Relaxed structures: P-4m2 AlInP2(100) [zincblende (110)] on Pnma Ca3AsN(001)

3 cells of AlInP2(100) on 1 of Ca3AsN(001), with [011] along [100]; the film is strained by −3.1% and −3.9% in the plane and +2.8% along its normal. The learned potential PET-MAD placed the film on the substrate, for up to three pairs of terminations. DFT then relaxed up to 6 Å on each side of the interface, with the rest of the substrate held and the rest of the film rigid, and the same atoms of each slab alone.

The interface (15 Al, 14 As, 42 Ca, 15 In, 14 N and 30 P atoms), relaxed in r2SCAN+rVV10:
130
Lattice="6.6902 0 0 0 9.4959 0 0 0 56" pbc="T T F"
Ca 1.103 4.737 6.703
Ca 5.495 0.031 6.78
N 3.012 4.757 7.844
Ca 3.396 7.095 7.818
N 3.589 9.481 7.916
Ca 3.325 2.394 7.961
As 6.66 2.392 8.093
As 6.621 7.099 8.125
Ca 1.516 9.416 9.294
Ca 5.029 4.783 9.521
Ca 1.702 4.892 9.715
Ca 4.812 9.408 9.895
Ca 6.671 2.369 11.111
N 0.033 0.012 11.297
As 3.408 2.396 11.254
N 6.681 4.734 11.313
As 3.308 7.096 11.254
Ca 6.665 7.127 11.43
Ca 1.872 0.17 12.741
Ca 1.872 4.578 12.741
Ca 5.217 0.17 13.141
Ca 5.217 4.578 13.141
Ca 3.374 7.122 14.382
N 3.345 0 14.616
As 0.086 2.374 14.609
N 3.345 4.748 14.616
As 6.604 7.122 14.622
Ca 3.316 2.374 14.85
Ca 1.473 4.918 16.091
Ca 1.473 9.326 16.091
Ca 4.818 4.918 16.49
Ca 4.818 9.326 16.49
Ca 6.661 2.374 17.732
N 0 0 17.965
As 3.431 2.374 17.972
N 0 4.748 17.965
As 3.259 7.122 17.959
Ca 0.029 7.122 18.199
Ca 1.872 0.17 19.441
Ca 1.872 4.578 19.441
Ca 5.217 0.17 19.84
Ca 5.217 4.578 19.84
Ca 3.374 7.122 21.081
N 3.345 0 21.315
As 0.086 2.374 21.309
N 3.345 4.748 21.315
As 6.604 7.122 21.322
Ca 3.316 2.374 21.549
Ca 1.473 4.918 22.79
Ca 1.473 9.326 22.79
Ca 4.818 4.918 23.189
Ca 4.818 9.326 23.189
Ca 6.593 2.387 24.395
As 3.458 2.292 24.527
N 0.046 4.785 24.693
As 3.232 7.135 24.712
N 6.66 9.47 24.668
Ca 0.055 7.134 24.846
Ca 2.079 4.391 26.038
Ca 1.859 0.245 26.107
Ca 5.1 0.204 26.498
Ca 5.416 4.713 26.722
As 0.31 2.296 27.386
Ca 2.892 6.972 27.816
N 3.525 4.718 27.948
N 3.166 0.08 28.04
As 6.216 7.472 28.398
Ca 3.043 2.599 28.635
Al 4.27 9.083 29.409
Al 6.342 2.863 29.541
Ca 1.164 0.14 29.727
Ca 4.365 5.27 30.111
P 0.916 4.445 30.508
P 5.009 1.411 30.649
Al 0.667 6.731 30.614
P 2.879 7.598 30.67
P 1.827 1.17 32.553
P 6.246 7.556 32.603
P 4.032 4.344 32.74
In 6.11 0.617 32.835
In 1.628 3.639 32.825
In 3.832 6.822 32.931
Al 2.621 0.629 34.709
P 4.825 1.401 34.811
Al 4.901 3.745 34.797
P 0.392 4.569 34.791
Al 0.454 6.894 34.759
P 2.602 7.793 34.833
In 6.018 0.577 36.849
P 1.718 1.256 36.846
In 1.558 3.742 36.849
P 3.948 4.421 36.846
In 3.788 6.907 36.849
P 6.178 7.587 36.846
Al 2.682 0.581 38.901
P 4.853 1.42 38.904
Al 4.913 3.746 38.901
P 0.393 4.585 38.904
Al 0.452 6.911 38.901
P 2.623 7.75 38.904
In 6.018 0.577 40.96
P 1.718 1.256 40.957
In 1.558 3.742 40.96
P 3.948 4.421 40.957
In 3.788 6.907 40.96
P 6.178 7.587 40.957
Al 2.682 0.581 43.013
P 4.853 1.42 43.016
Al 4.913 3.746 43.013
P 0.393 4.585 43.016
Al 0.452 6.911 43.013
P 2.623 7.75 43.016
In 6.037 0.567 45.034
In 1.577 3.732 45.034
In 3.807 6.897 45.034
P 1.741 1.246 45.084
P 3.971 4.412 45.084
P 6.201 7.577 45.084
P 4.867 1.402 47.105
P 0.407 4.567 47.105
P 2.637 7.732 47.105
Al 2.691 0.568 47.182
Al 4.921 3.734 47.182
Al 0.461 6.899 47.182
In 6.357 0.335 48.762
In 1.897 3.5 48.762
In 4.127 6.666 48.762
P 1.906 1.125 49.352
P 4.136 4.29 49.352
P 6.366 7.455 49.352

The strained slab of P-4m2 AlInP2(100) [zincblende (110)] alone (15 Al, 15 In and 30 P atoms), relaxed in r2SCAN+rVV10:
60
Lattice="6.6902 0 0 0 9.4959 0 0 0 32" pbc="T T F"
P 4.948 1.348 6.521
P 0.487 4.514 6.52
P 2.717 7.679 6.52
Al 2.982 0.365 7.237
Al 5.211 3.531 7.237
Al 0.751 6.697 7.236
In 5.986 0.607 8.736
In 1.525 3.772 8.735
In 3.755 6.938 8.736
P 1.688 1.288 8.934
P 3.917 4.454 8.934
P 6.148 7.619 8.933
P 4.865 1.409 10.887
P 0.406 4.575 10.887
P 2.636 7.74 10.887
Al 2.687 0.578 10.954
Al 4.917 3.743 10.954
Al 0.457 6.909 10.954
In 6.003 0.594 12.977
P 1.703 1.273 12.974
In 1.543 3.759 12.977
P 3.933 4.438 12.974
In 3.773 6.924 12.977
P 6.163 7.604 12.974
Al 2.668 0.598 15.029
P 4.838 1.437 15.033
Al 4.898 3.763 15.029
P 0.378 4.602 15.033
Al 0.438 6.928 15.029
P 2.608 7.767 15.033
In 6.003 0.594 17.089
P 1.703 1.273 17.085
In 1.543 3.759 17.089
P 3.933 4.438 17.085
In 3.773 6.924 17.089
P 6.163 7.604 17.085
Al 2.668 0.598 19.141
P 4.838 1.437 19.144
Al 4.898 3.763 19.141
P 0.378 4.602 19.144
Al 0.438 6.928 19.141
P 2.608 7.767 19.144
In 6.022 0.584 21.163
P 1.726 1.263 21.212
In 1.562 3.749 21.163
P 3.957 4.429 21.212
In 3.792 6.915 21.163
P 6.186 7.594 21.212
P 4.852 1.419 23.233
P 0.392 4.584 23.233
P 2.622 7.749 23.233
Al 2.676 0.585 23.31
Al 4.906 3.751 23.31
Al 0.446 6.916 23.31
In 6.342 0.352 24.89
In 1.882 3.517 24.89
In 4.112 6.683 24.89
P 1.891 1.142 25.48
P 4.121 4.307 25.48
P 6.351 7.472 25.48

The interface (15 Al, 14 As, 42 Ca, 15 In, 14 N and 30 P atoms), relaxed in r2SCAN+rVV10:
130
Lattice="6.6902 0 0 0 9.4959 0 0 0 56" pbc="T T F"
Ca 1.103 4.737 6.585
Ca 5.495 0.031 6.662
N 3.012 4.757 7.726
Ca 3.396 7.095 7.701
Ca 3.325 2.394 7.844
N 3.589 9.481 7.799
As 6.66 2.392 7.975
As 6.621 7.099 8.008
Ca 1.516 9.416 9.177
Ca 5.029 4.783 9.404
Ca 1.702 4.892 9.598
Ca 4.812 9.408 9.777
Ca 6.671 2.369 10.993
As 3.408 2.396 11.136
As 3.308 7.096 11.137
N 0.033 0.012 11.18
N 6.681 4.734 11.195
Ca 6.665 7.127 11.313
Ca 1.872 0.17 12.624
Ca 1.872 4.578 12.624
Ca 5.217 0.17 13.023
Ca 5.217 4.578 13.023
Ca 3.374 7.122 14.265
N 3.345 0 14.499
As 0.086 2.374 14.492
N 3.345 4.748 14.499
As 6.604 7.122 14.505
Ca 3.316 2.374 14.732
Ca 1.473 4.918 15.974
Ca 1.473 9.326 15.974
Ca 4.818 4.918 16.373
Ca 4.818 9.326 16.373
Ca 6.661 2.374 17.614
N 0 0 17.848
N 0 4.748 17.848
As 3.259 7.122 17.842
As 3.431 2.374 17.855
Ca 0.029 7.122 18.082
Ca 1.872 0.17 19.323
Ca 1.872 4.578 19.323
Ca 5.217 0.17 19.723
Ca 5.217 4.578 19.723
Ca 3.374 7.122 20.964
N 3.345 0 21.198
As 0.086 2.374 21.191
N 3.345 4.748 21.198
As 6.604 7.122 21.204
Ca 3.316 2.374 21.432
Ca 1.473 4.918 22.673
Ca 1.473 9.326 22.673
Ca 4.818 4.918 23.072
Ca 4.818 9.326 23.072
Ca 6.663 2.367 24.32
As 3.455 2.474 24.518
N 6.675 9.489 24.505
N 0.002 4.768 24.6
As 3.258 7.043 24.6
Ca 0.045 7.147 24.782
Ca 1.923 0.257 25.907
Ca 1.744 4.556 26.183
Ca 4.998 4.574 26.177
Ca 5.26 0.141 26.505
As 0.317 2.36 27.596
N 3.239 0.001 27.698
Ca 3.425 7.175 27.797
As 6.556 7.28 27.881
Ca 3.501 2.251 28.235
N 3.72 4.678 28.202
Ca 5.945 4.688 29.037
Ca 1.563 9.332 29.164
In 3.114 4.982 30.286
In 5.372 8.16 30.434
P 4.94 1.172 30.582
P 2.995 7.449 30.677
In 0.44 2.171 30.955
P 0.88 4.515 31.11
P 4.298 4.199 32.529
P 1.984 0.975 32.597
P 6.491 7.445 32.644
Al 4.165 1.853 32.689
Al 2.041 8.109 32.72
Al 6.407 5.13 32.949
In 0.837 1.84 34.712
In 3.135 5.004 34.651
In 5.326 8.247 34.726
P 5.11 1.227 34.763
P 2.95 7.497 34.794
P 0.742 4.331 34.873
P 1.997 1.054 36.816
Al 4.167 1.893 36.813
P 4.227 4.219 36.816
Al 6.397 5.058 36.813
P 6.457 7.385 36.816
Al 1.937 8.223 36.813
P 5.132 1.217 38.869
In 0.832 1.897 38.872
P 0.671 4.383 38.869
In 3.062 5.062 38.872
P 2.902 7.548 38.869
In 5.292 8.227 38.872
P 1.997 1.054 40.928
Al 4.167 1.893 40.925
P 4.227 4.219 40.928
Al 6.397 5.058 40.925
P 6.457 7.385 40.928
Al 1.937 8.223 40.925
P 5.132 1.217 42.98
In 0.832 1.897 42.984
P 0.671 4.383 42.98
In 3.062 5.062 42.984
P 2.902 7.548 42.98
In 5.292 8.227 42.984
Al 4.153 1.916 45.001
Al 6.383 5.081 45.001
Al 1.923 8.246 45.001
P 1.973 1.085 45.074
P 4.203 4.25 45.074
P 6.433 7.415 45.074
P 5.154 1.205 47.022
P 0.693 4.371 47.022
P 2.924 7.536 47.022
In 0.854 1.887 47.225
In 3.084 5.052 47.225
In 5.314 8.217 47.225
Al 3.863 2.125 48.722
Al 6.093 5.291 48.722
Al 1.633 8.456 48.722
P 1.898 1.143 49.439
P 4.128 4.308 49.439
P 6.358 7.473 49.439

The strained slab of P-4m2 AlInP2(100) [zincblende (110)] alone (15 Al, 15 In and 30 P atoms), relaxed in r2SCAN+rVV10:
60
Lattice="6.6902 0 0 0 9.4959 0 0 0 32" pbc="T T F"
P 4.964 1.326 6.509
P 0.503 4.492 6.509
P 2.733 7.657 6.509
In 0.524 2.109 7.079
In 2.754 5.274 7.079
In 4.984 8.439 7.079
Al 4.189 1.876 8.677
Al 6.419 5.041 8.677
Al 1.959 8.206 8.677
P 2.005 1.048 8.757
P 4.235 4.213 8.757
P 6.465 7.378 8.757
P 5.124 1.211 10.783
In 0.832 1.888 10.825
P 0.664 4.376 10.783
In 3.063 5.053 10.825
P 2.894 7.542 10.783
In 5.293 8.219 10.825
P 2.012 1.038 12.858
Al 4.183 1.877 12.855
P 4.242 4.204 12.858
Al 6.413 5.042 12.855
P 6.472 7.369 12.858
Al 1.953 8.207 12.855
P 5.147 1.202 14.911
In 0.847 1.881 14.914
P 0.687 4.367 14.911
In 3.077 5.046 14.914
P 2.917 7.532 14.911
In 5.307 8.212 14.914
P 2.012 1.038 16.97
Al 4.183 1.877 16.967
P 4.242 4.204 16.97
Al 6.413 5.042 16.967
P 6.472 7.369 16.97
Al 1.953 8.207 16.967
P 5.147 1.202 19.023
In 0.847 1.881 19.026
P 0.687 4.367 19.023
In 3.077 5.046 19.026
P 2.917 7.532 19.023
In 5.307 8.212 19.026
Al 4.168 1.9 21.043
Al 6.399 5.065 21.043
Al 1.938 8.23 21.043
P 1.989 1.069 21.116
P 4.219 4.234 21.116
P 6.449 7.4 21.116
P 5.169 1.19 23.064
P 0.709 4.355 23.064
P 2.939 7.52 23.064
In 0.869 1.871 23.267
In 3.099 5.037 23.267
In 5.33 8.202 23.267
Al 3.878 2.11 24.764
Al 6.108 5.275 24.764
Al 1.648 8.44 24.764
P 1.913 1.127 25.481
P 4.143 4.292 25.481
P 6.373 7.458 25.481

The interface (15 Al, 14 As, 42 Ca, 15 In, 14 N and 30 P atoms), relaxed in r2SCAN+rVV10:
130
Lattice="6.6902 0 0 0 9.4959 0 0 0 56" pbc="T T F"
Ca 5.352 0.02 6.68
Ca 5.351 4.737 6.678
N 3.469 4.758 7.843
Ca 3.136 7.123 7.778
N 3.468 9.485 7.844
Ca 3.171 2.375 7.909
As 6.565 2.381 7.976
As 6.498 7.124 8.022
Ca 1.4 4.808 9.182
Ca 1.4 9.437 9.184
Ca 4.75 4.848 9.803
Ca 4.748 9.39 9.804
Ca 6.66 2.374 11.011
N 0.011 0.014 11.176
As 3.395 2.374 11.196
N 0.011 4.734 11.176
As 3.225 7.122 11.163
Ca 0.06 7.122 11.312
Ca 1.872 0.17 12.623
Ca 1.872 4.578 12.623
Ca 5.217 0.17 13.022
Ca 5.217 4.578 13.022
Ca 3.374 7.122 14.264
N 3.345 0 14.498
As 0.086 2.374 14.491
N 3.345 4.748 14.498
As 6.604 7.122 14.504
Ca 3.316 2.374 14.731
Ca 1.473 4.918 15.973
Ca 1.473 9.326 15.973
Ca 4.818 4.918 16.372
Ca 4.818 9.326 16.372
Ca 6.661 2.374 17.614
N 0 0 17.847
N 0 4.748 17.847
As 3.259 7.122 17.841
As 3.431 2.374 17.854
Ca 0.029 7.122 18.081
Ca 1.872 0.17 19.323
Ca 1.872 4.578 19.323
Ca 5.217 0.17 19.722
Ca 5.217 4.578 19.722
Ca 3.374 7.122 20.963
N 3.345 0 21.197
As 0.086 2.374 21.191
N 3.345 4.748 21.197
As 6.604 7.122 21.203
Ca 3.316 2.374 21.431
Ca 1.473 4.918 22.672
Ca 1.473 9.326 22.672
Ca 4.818 4.918 23.071
Ca 4.818 9.326 23.071
Ca 6.614 2.381 24.285
N 6.67 0.013 24.503
As 3.512 2.418 24.494
As 3.244 7.066 24.533
N 0.028 4.762 24.61
Ca 0.047 7.147 24.778
Ca 1.889 0.271 25.922
Ca 1.978 4.479 25.93
Ca 5.253 0.229 26.471
Ca 5.245 4.614 26.477
As 0.321 2.45 27.627
N 3.245 0.026 27.668
Ca 3.491 7.221 27.681
As 6.501 7.416 27.824
N 3.318 4.708 28.066
Ca 3.529 2.27 28.219
Ca 1.049 5.111 28.885
Ca 1.709 9.305 29.275
In 3.714 4.823 30.259
In 5.368 8.067 30.366
P 4.837 1.037 30.516
In 0.237 2.261 30.539
P 3.001 7.217 30.579
P 1.378 4.209 31.305
P 1.892 0.864 32.364
P 4.496 4.005 32.539
P 6.519 7.288 32.528
Al 4.096 1.668 32.627
Al 2.056 8.023 32.619
Al 6.591 4.974 32.845
In 0.873 1.677 34.559
In 3.193 4.888 34.565
In 5.357 8.1 34.626
P 5.132 1.081 34.666
P 2.971 7.372 34.678
P 0.82 4.172 34.815
P 2.028 0.915 36.717
Al 4.199 1.753 36.714
P 4.258 4.08 36.717
Al 6.429 4.919 36.714
P 6.488 7.245 36.717
Al 1.969 8.084 36.714
P 5.163 1.078 38.769
In 0.863 1.757 38.773
P 0.703 4.243 38.769
In 3.093 4.923 38.773
P 2.933 7.409 38.769
In 5.323 8.088 38.773
P 2.028 0.915 40.828
Al 4.199 1.753 40.825
P 4.258 4.08 40.828
Al 6.429 4.919 40.825
P 6.488 7.245 40.828
Al 1.969 8.084 40.825
P 5.163 1.078 42.881
In 0.863 1.757 42.884
P 0.703 4.243 42.881
In 3.093 4.923 42.884
P 2.933 7.409 42.881
In 5.323 8.088 42.884
Al 4.185 1.776 44.901
Al 6.415 4.941 44.901
Al 1.954 8.107 44.901
P 2.005 0.945 44.974
P 4.235 4.111 44.974
P 6.465 7.276 44.974
P 5.185 1.066 46.922
P 0.725 4.231 46.922
P 2.955 7.397 46.922
In 0.885 1.748 47.125
In 3.115 4.913 47.125
In 5.346 8.078 47.125
Al 3.894 1.986 48.622
Al 6.124 5.151 48.622
Al 1.664 8.316 48.622
P 1.929 1.003 49.34
P 4.159 4.169 49.34
P 6.389 7.334 49.34
